Relaxed structures: Pm-3m LuMg(100) on I-42d ZnGeAs2(100)

10 cells of LuMg(100) on 2 of ZnGeAs2(100), with [03-1] along [001]; the film is strained by −3.6% and −4.8% in the plane and +5.3% along its normal. The learned potential PET-MAD placed the film on the substrate, for up to three pairs of terminations. DFT then relaxed up to 6 Å on each side of the interface, with the rest of the substrate held and the rest of the film rigid, and the same atoms of each slab alone.

The interface (64 As, 32 Ge, 40 Lu, 40 Mg and 32 Zn atoms), relaxed in r2SCAN+rVV10:
208
Lattice="0 11.166 0 -11.3101 0 0 0 0 50.4" pbc="T T F"
As -10.248 0.611 6.533
As -4.593 0.611 6.533
As -6.368 9.987 6.635
As -0.713 9.987 6.635
Ge -8.405 10.941 8.03
Ge -2.75 10.941 8.03
Ge -10.844 8.264 8.105
Ge -5.189 8.264 8.105
Zn -10.958 2.243 8.189
Zn -5.303 2.243 8.189
Zn -9.118 6.415 8.384
Zn -3.463 6.415 8.384
As -9.92 4.216 9.315
As -4.264 4.216 9.315
As -7.188 1.42 9.392
As -1.533 1.42 9.392
As -6.989 7.1 9.369
As -1.333 7.1 9.369
As -9.784 9.775 9.662
As -4.129 9.775 9.662
Zn -5.702 0.058 10.832
Zn -0.048 0.058 10.832
Ge -8.504 2.842 10.832
Ge -2.849 2.842 10.832
Ge -5.717 5.573 10.798
Ge -0.062 5.573 10.798
Zn -8.41 8.329 10.925
Zn -2.755 8.329 10.925
As -9.893 1.396 12.264
As -4.238 1.396 12.264
As -7.069 4.187 12.26
As -1.414 4.187 12.26
As -9.9 6.979 12.264
As -4.245 6.979 12.264
As -7.069 9.77 12.268
As -1.414 9.77 12.268
Ge -8.483 0 13.678
Ge -2.828 0 13.678
Zn -5.655 2.792 13.678
Zn 0 2.792 13.678
Zn -8.483 5.583 13.678
Zn -2.828 5.583 13.678
Ge -5.655 8.374 13.678
Ge 0 8.374 13.678
As -7.072 1.396 15.091
As -1.417 1.396 15.091
As -9.896 4.187 15.095
As -4.241 4.187 15.095
As -7.065 6.979 15.091
As -1.41 6.979 15.091
As -9.896 9.77 15.088
As -4.241 9.77 15.088
Zn -5.655 0 16.505
Zn 0 0 16.505
Ge -8.483 2.792 16.505
Ge -2.828 2.792 16.505
Ge -5.655 5.583 16.505
Ge 0 5.583 16.505
Zn -8.483 8.374 16.505
Zn -2.828 8.374 16.505
As -9.893 1.396 17.919
As -4.238 1.396 17.919
As -7.069 4.187 17.915
As -1.414 4.187 17.915
As -9.9 6.979 17.919
As -4.245 6.979 17.919
As -7.069 9.77 17.922
As -1.414 9.77 17.922
Ge -8.483 0 19.333
Ge -2.828 0 19.333
Zn -5.655 2.792 19.333
Zn 0 2.792 19.333
Zn -8.483 5.583 19.333
Zn -2.828 5.583 19.333
Ge -5.655 8.374 19.333
Ge 0 8.374 19.333
As -7.072 1.396 20.746
As -1.417 1.396 20.746
As -7.065 6.979 20.746
As -1.41 6.979 20.746
As -9.896 9.77 20.743
As -4.241 9.77 20.743
As -9.896 4.187 20.75
As -4.241 4.187 20.75
Zn -5.655 0 22.16
Zn 0 0 22.16
Ge -8.483 2.792 22.16
Ge -2.828 2.792 22.16
Ge -5.655 5.583 22.16
Ge 0 5.583 22.16
Zn -8.483 8.374 22.16
Zn -2.828 8.374 22.16
As -4.232 1.353 23.537
As -4.208 6.996 23.52
As -1.429 9.795 23.547
As -9.938 1.418 23.587
As -7.096 4.21 23.594
As -1.402 4.197 23.587
As -9.937 6.986 23.635
As -7.061 9.79 23.568
Zn -5.698 2.716 24.921
Ge -5.546 8.437 24.923
Ge -2.732 0.09 24.975
Zn -2.816 5.642 24.957
Ge -0.121 8.379 25.017
Ge -8.526 11.155 24.972
Zn -11.217 2.91 25.064
Zn -8.425 5.678 25.096
As -4.118 4.035 26.123
As -9.833 9.633 26.435
As -4.138 9.85 26.412
As -7.37 1.487 26.483
As -1.508 1.544 26.498
As -9.86 4.309 26.529
As -6.853 7.143 26.462
As -1.538 7.049 26.568
Ge -5.91 4.959 27.369
Zn -5.844 11.073 27.575
Ge -10.783 6.264 27.674
Zn -7.611 9.275 27.66
Zn -10.75 0.253 27.774
Ge -9.146 2.488 28.082
Zn -2.582 8.892 28.127
Lu -3.253 2.874 28.395
Ge -1.814 0.241 28.628
Lu -5.624 7.755 29.029
Lu -9.817 8.465 29.156
As -5.459 1.676 29.406
As -0.984 3.814 29.433
As -4.309 5.387 29.443
Lu -1.784 6.464 29.514
Lu -7.858 0.352 29.582
As -7.938 6.545 29.649
Lu -6.721 4.071 29.873
Lu -4.173 10.589 30.044
Lu -10.012 4.959 30.164
Lu -11.047 1.61 30.26
Lu -1.101 9.688 30.624
Mg -3.478 8.114 32.002
Mg -6.701 9.36 31.952
Mg -9.751 10.425 32.038
Mg -2.301 0.916 32.146
Mg -5.506 1.738 32.082
Mg -1.213 3.982 32.082
Mg -4.389 5.024 32.091
Mg -11.142 7.263 32.098
Mg -8.726 2.721 32.164
Mg -7.75 6.219 32.214
Lu -11.166 1.639 34.046
Lu -1.034 9.553 34.049
Lu -4.371 10.56 34.025
Lu -10.073 4.965 34.105
Lu -7.738 0.495 34.169
Lu -6.641 3.932 34.183
Lu -2.137 6.204 34.188
Lu -3.302 2.838 34.316
Lu -5.538 7.272 34.295
Lu -8.952 8.368 34.291
Mg -2.138 0.56 36.137
Mg -5.531 1.677 36.137
Mg -8.924 2.794 36.137
Mg -1.007 3.91 36.137
Mg -4.4 5.027 36.137
Mg -7.793 6.144 36.137
Mg -11.186 7.26 36.137
Mg -3.269 8.377 36.137
Mg -6.662 9.493 36.137
Mg -10.055 10.61 36.137
Lu -7.793 0.56 38.09
Lu -11.186 1.677 38.09
Lu -3.269 2.794 38.09
Lu -6.662 3.91 38.09
Lu -10.055 5.027 38.09
Lu -2.138 6.144 38.09
Lu -5.531 7.26 38.09
Lu -8.924 8.377 38.09
Lu -1.007 9.493 38.09
Lu -4.4 10.61 38.09
Mg -2.142 0.559 40
Mg -5.535 1.676 40
Mg -8.928 2.792 40
Mg -1.01 3.909 40
Mg -4.404 5.025 40
Mg -7.796 6.142 40
Mg -11.19 7.259 40
Mg -3.272 8.375 40
Mg -6.665 9.492 40
Mg -10.059 10.608 40
Lu -7.796 0.561 41.946
Lu -11.189 1.677 41.946
Lu -3.272 2.794 41.946
Lu -6.665 3.91 41.946
Lu -10.058 5.027 41.946
Lu -2.141 6.144 41.946
Lu -5.534 7.26 41.946
Lu -8.927 8.377 41.946
Lu -1.01 9.493 41.946
Lu -4.403 10.61 41.946
Mg -2.141 0.56 43.955
Mg -5.534 1.676 43.955
Mg -8.927 2.793 43.955
Mg -1.01 3.91 43.955
Mg -4.403 5.026 43.955
Mg -7.796 6.143 43.955
Mg -11.189 7.259 43.955
Mg -3.272 8.376 43.955
Mg -6.665 9.493 43.955
Mg -10.058 10.609 43.955

The strained slab of Pm-3m LuMg(100) alone (40 Lu and 40 Mg atoms), relaxed in r2SCAN+rVV10:
80
Lattice="0 11.166 0 -11.3101 0 0 0 0 26.88" pbc="T T F"
Lu -7.78 0.664 6.656
Lu -11.173 1.78 6.656
Lu -3.256 2.897 6.656
Lu -6.649 4.013 6.656
Lu -10.042 5.13 6.656
Lu -2.125 6.247 6.656
Lu -5.518 7.363 6.656
Lu -8.911 8.48 6.656
Lu -0.994 9.596 6.656
Lu -4.387 10.713 6.656
Mg -2.125 0.664 8.539
Mg -5.518 1.78 8.539
Mg -8.911 2.897 8.539
Mg -0.994 4.013 8.539
Mg -4.387 5.13 8.539
Mg -7.78 6.247 8.539
Mg -11.173 7.363 8.539
Mg -3.256 8.48 8.539
Mg -6.649 9.596 8.539
Mg -10.042 10.713 8.539
Lu -7.781 0.663 10.458
Lu -11.174 1.78 10.458
Lu -3.257 2.897 10.458
Lu -6.65 4.013 10.458
Lu -10.043 5.13 10.458
Lu -2.126 6.247 10.458
Lu -5.519 7.363 10.458
Lu -8.912 8.48 10.458
Lu -0.995 9.596 10.458
Lu -4.388 10.713 10.458
Mg -2.127 0.664 12.415
Mg -5.52 1.781 12.415
Mg -8.913 2.897 12.415
Mg -0.996 4.014 12.415
Mg -4.389 5.131 12.415
Mg -7.782 6.247 12.415
Mg -11.175 7.364 12.415
Mg -3.258 8.48 12.415
Mg -6.651 9.597 12.415
Mg -10.044 10.714 12.415
Lu -7.782 0.664 14.369
Lu -11.175 1.781 14.369
Lu -3.258 2.897 14.369
Lu -6.651 4.014 14.369
Lu -10.044 5.131 14.369
Lu -2.127 6.247 14.369
Lu -5.52 7.364 14.369
Lu -8.913 8.48 14.369
Lu -0.996 9.597 14.369
Lu -4.389 10.714 14.369
Mg -2.13 0.663 16.279
Mg -5.523 1.78 16.279
Mg -8.916 2.896 16.279
Mg -0.999 4.013 16.279
Mg -4.392 5.129 16.279
Mg -7.785 6.246 16.279
Mg -11.178 7.362 16.279
Mg -3.261 8.479 16.279
Mg -6.654 9.596 16.279
Mg -10.047 10.712 16.279
Lu -7.785 0.664 18.224
Lu -11.178 1.781 18.224
Lu -3.261 2.898 18.224
Lu -6.654 4.014 18.224
Lu -10.047 5.131 18.224
Lu -2.13 6.247 18.224
Lu -5.523 7.364 18.224
Lu -8.916 8.48 18.224
Lu -0.999 9.597 18.224
Lu -4.392 10.714 18.224
Mg -2.13 0.664 20.233
Mg -5.523 1.78 20.233
Mg -8.916 2.897 20.233
Mg -0.999 4.013 20.233
Mg -4.392 5.13 20.233
Mg -7.785 6.247 20.233
Mg -11.178 7.363 20.233
Mg -3.261 8.48 20.233
Mg -6.654 9.597 20.233
Mg -10.047 10.713 20.233

The interface (64 As, 32 Ge, 40 Lu, 40 Mg and 32 Zn atoms), relaxed in r2SCAN+rVV10:
208
Lattice="0 11.166 0 -11.3101 0 0 0 0 51.2" pbc="T T F"
Ge -6.095 6.124 6.757
Ge -0.44 6.124 6.757
Zn -11.301 0.007 8.262
Zn -5.646 0.007 8.262
As -9.602 1.556 8.401
As -3.947 1.556 8.401
As -7.303 9.549 8.559
As -1.648 9.549 8.559
As -6.467 4.76 8.673
As -0.812 4.76 8.673
As -10.331 6.553 8.72
As -4.676 6.553 8.72
Zn -11.151 2.689 9.938
Zn -5.496 2.689 9.938
Ge -8.551 0.016 9.979
Ge -2.896 0.016 9.979
Zn -8.397 5.554 10.024
Zn -2.742 5.554 10.024
Ge -5.734 8.371 10.06
Ge -0.079 8.371 10.06
As -7.066 1.413 11.391
As -1.411 1.413 11.391
As -9.867 4.167 11.432
As -4.212 4.167 11.432
As -9.908 9.747 11.443
As -4.253 9.747 11.443
As -7.107 6.988 11.503
As -1.452 6.988 11.503
Zn -5.655 0 12.849
Zn 0 0 12.849
Ge -8.483 2.792 12.849
Ge -2.828 2.792 12.849
Ge -5.655 5.583 12.849
Ge 0 5.583 12.849
Zn -8.483 8.374 12.849
Zn -2.828 8.374 12.849
As -9.893 1.396 14.263
As -4.238 1.396 14.263
As -7.069 4.187 14.259
As -1.414 4.187 14.259
As -9.9 6.979 14.263
As -4.245 6.979 14.263
As -7.069 9.77 14.266
As -1.414 9.77 14.266
Ge -8.483 0 15.677
Ge -2.828 0 15.677
Zn -5.655 2.792 15.677
Zn 0 2.792 15.677
Zn -8.483 5.583 15.677
Zn -2.828 5.583 15.677
Ge -5.655 8.374 15.677
Ge 0 8.374 15.677
As -7.072 1.396 17.09
As -1.417 1.396 17.09
As -9.896 4.187 17.094
As -4.241 4.187 17.094
As -7.065 6.979 17.09
As -1.41 6.979 17.09
As -9.896 9.77 17.087
As -4.241 9.77 17.087
Zn -5.655 0 18.504
Zn 0 0 18.504
Ge -8.483 2.792 18.504
Ge -2.828 2.792 18.504
Ge -5.655 5.583 18.504
Ge 0 5.583 18.504
Zn -8.483 8.374 18.504
Zn -2.828 8.374 18.504
As -9.893 1.396 19.918
As -4.238 1.396 19.918
As -7.069 4.187 19.914
As -1.414 4.187 19.914
As -9.9 6.979 19.918
As -4.245 6.979 19.918
As -7.069 9.77 19.922
As -1.414 9.77 19.922
Ge -8.483 0 21.332
Ge -2.828 0 21.332
Zn -5.655 2.792 21.332
Zn 0 2.792 21.332
Zn -8.483 5.583 21.332
Zn -2.828 5.583 21.332
Ge -5.655 8.374 21.332
Ge 0 8.374 21.332
As -7.072 1.396 22.745
As -1.417 1.396 22.745
As -9.896 4.187 22.749
As -4.241 4.187 22.749
As -7.065 6.979 22.745
As -1.41 6.979 22.745
As -9.896 9.77 22.742
As -4.241 9.77 22.742
Ge -8.504 2.762 24.14
Ge -5.665 5.564 24.132
Zn -2.772 8.399 24.127
Zn -0.006 11.156 24.105
Ge -2.843 2.78 24.167
Ge -11.266 5.645 24.185
Zn -8.521 8.363 24.195
Zn -5.679 11.154 24.154
As -9.829 1.274 25.496
As -4.272 7.033 25.475
As -1.259 9.669 25.519
As -4.255 1.373 25.598
As -7.056 4.139 25.57
As -1.389 4.197 25.586
As -7.139 9.847 25.594
As -9.986 7.088 25.686
Zn -11.229 2.69 26.818
Zn -3.112 5.397 26.773
Zn -8.517 5.548 26.839
Ge -2.719 11.052 26.802
Zn -5.342 3.084 26.931
Ge -5.715 8.387 26.896
Ge -8.191 0.303 27.124
Ge -0.128 8.423 27.377
As -1.209 1.083 28.296
As -4.073 9.544 28.293
As -10.006 4.156 28.415
As -6.798 6.836 28.406
As -4.172 4.331 28.633
As -9.753 9.882 28.577
Zn -9.176 6.684 29.098
Zn -1.913 8.853 29.318
Lu -1.581 3.626 29.451
Lu -9.286 1.409 29.554
Lu -4.06 6.885 29.709
Ge -7.942 3.79 29.831
Ge -3.09 1.341 29.99
As -6.814 0.338 30.094
As -1.42 6.233 30.176
Lu -7.644 8.976 30.26
Lu -5.463 2.684 30.414
Lu -10.933 8.239 30.668
Lu -0.863 0.029 30.829
Lu -4.479 10.38 30.878
Lu -10.231 4.973 31.061
Lu -6.779 5.866 31.093
Mg -3.07 1.658 32.64
Mg -11.135 2.436 32.605
Mg -7.952 3.372 32.639
Mg -6.806 0.364 32.729
Mg -4.187 4.844 32.671
Mg -5.407 8.06 32.708
Mg -2.211 8.95 32.657
Mg -1.256 5.946 32.803
Mg -8.869 7.229 32.845
Mg -9.773 10.452 32.751
Lu -5.465 2.579 34.647
Lu -0.975 0.239 34.701
Lu -10.035 4.814 34.681
Lu -6.666 5.819 34.708
Lu -11.189 8.152 34.738
Lu -4.314 10.415 34.672
Lu -7.669 9.246 34.814
Lu -8.93 1.442 34.925
Lu -2.059 3.646 34.867
Lu -3.294 7.01 34.945
Mg -6.629 0.312 36.747
Mg -3.236 1.429 36.747
Mg -11.153 2.546 36.747
Mg -7.76 3.662 36.747
Mg -4.367 4.779 36.747
Mg -0.974 5.895 36.747
Mg -8.891 7.012 36.747
Mg -5.498 8.129 36.747
Mg -2.105 9.245 36.747
Mg -10.022 10.362 36.747
Lu -0.974 0.312 38.701
Lu -8.891 1.429 38.701
Lu -5.498 2.546 38.701
Lu -2.105 3.662 38.701
Lu -10.022 4.779 38.701
Lu -6.629 5.895 38.701
Lu -3.236 7.012 38.701
Lu -11.153 8.129 38.701
Lu -7.76 9.245 38.701
Lu -4.367 10.362 38.701
Mg -6.625 0.311 40.611
Mg -3.232 1.427 40.611
Mg -11.149 2.544 40.611
Mg -7.756 3.661 40.611
Mg -4.363 4.777 40.611
Mg -0.97 5.894 40.611
Mg -8.887 7.01 40.611
Mg -5.494 8.127 40.611
Mg -2.101 9.244 40.611
Mg -10.018 10.36 40.611
Lu -0.97 0.312 42.556
Lu -8.887 1.429 42.556
Lu -5.494 2.546 42.556
Lu -2.101 3.662 42.556
Lu -10.018 4.779 42.556
Lu -6.625 5.895 42.556
Lu -3.232 7.012 42.556
Lu -11.149 8.129 42.556
Lu -7.756 9.245 42.556
Lu -4.363 10.362 42.556
Mg -6.626 0.312 44.565
Mg -3.232 1.428 44.565
Mg -11.15 2.545 44.565
Mg -7.756 3.662 44.565
Mg -4.364 4.778 44.565
Mg -0.971 5.895 44.565
Mg -8.888 7.011 44.565
Mg -5.495 8.128 44.565
Mg -2.102 9.245 44.565
Mg -10.019 10.361 44.565
